Relaxed crystal structures

Cs2O (R-3m), relaxed in PBE:
{"group": "R-3m", "cell": {"a": 4.25, "c": 22.817}, "sites": [["Cs", "6c", 0, 0, 0.2669], ["O", "3a", 0, 0, 0]]}

Cs2O (Fm-3m), relaxed in PBE:
{"group": "Fm-3m", "cell": {"a": 7.283}, "sites": [["Cs", "8c", 0.25, 0.25, 0.25], ["O", "4a", 0, 0, 0]]}

Cs2O (Pnma), relaxed in PBE:
{"group": "Pnma", "cell": {"a": 6.874, "b": 5.816, "c": 11.165}, "sites": [["Cs", "4c", 0.0391, 0.25, 0.3566], ["Cs", "4c", 0.0168, 0.25, 0.8915], ["O", "4c", 0.1362, 0.25, 0.1213]]}

Cs2O (Fd-3m), relaxed in PBE:
{"group": "Fd-3m", "origin": 2, "cell": {"a": 12.079}, "sites": [["Cs", "32e", 0.2613, 0.2613, 0.2613], ["O", "16d", 0.5, 0.5, 0.5]]}

Cs2O (P42/nmc), relaxed in PBE:
{"group": "P4_2/nmc", "origin": 1, "cell": {"a": 5.062, "c": 7.946}, "sites": [["Cs", "4d", 0, 0.5, 0.1656], ["O", "2a", 0, 0, 0]]}

Cs2O (P-62m), relaxed in PBE:
{"group": "P-62m", "cell": {"a": 7.769, "c": 5.606}, "sites": [["Cs", "3f", 0.2982, 0, 0], ["Cs", "3g", 0.6463, 0, 0.5], ["O", "2c", "1/3", "2/3", 0], ["O", "1b", 0, 0, 0.5]]}

Cs2O (Pbcn), relaxed in PBE:
{"group": "Pbcn", "cell": {"a": 7.005, "b": 8.11, "c": 7.29}, "sites": [["Cs", "8d", 0.2395, 0.0926, 0.0545], ["O", "4c", 0, 0.8289, 0.25]]}

Cs2O (P4/nmm), relaxed in PBE:
{"group": "P4/nmm", "origin": 1, "cell": {"a": 5.244, "c": 7.152}, "sites": [["Cs", "2a", 0, 0, 0], ["Cs", "2c", 0, 0.5, 0.5875], ["O", "2c", 0, 0.5, 0.2288]]}

Cs2O (I422), relaxed in PBE:
{"group": "I422", "cell": {"a": 11.673, "c": 6.937}, "sites": [["Cs", "16k", 0.0913, 0.2008, 0.2313], ["Cs", "4c", 0, 0.5, 0], ["O", "8j", 0.1572, 0.6572, 0.25], ["O", "2a", 0, 0, 0]]}

Cs2O (P21/c), relaxed in PBE:
{"group": "P2_1/c", "cell": {"a": 8.417, "b": 7.33, "c": 8.367, "beta": 120.49}, "sites": [["Cs", "4e", 0.1164, 0.411, 0.3769], ["Cs", "4e", 0.3851, 0.8828, 0.6106], ["O", "4e", 0.2455, -0.0566, 0.2254]]}

Cs2O (Pn-3m), relaxed in PBE:
{"group": "Pn-3m", "origin": 1, "cell": {"a": 6.501}, "sites": [["Cs", "4b", 0.25, 0.25, 0.25], ["O", "2a", 0, 0, 0]]}
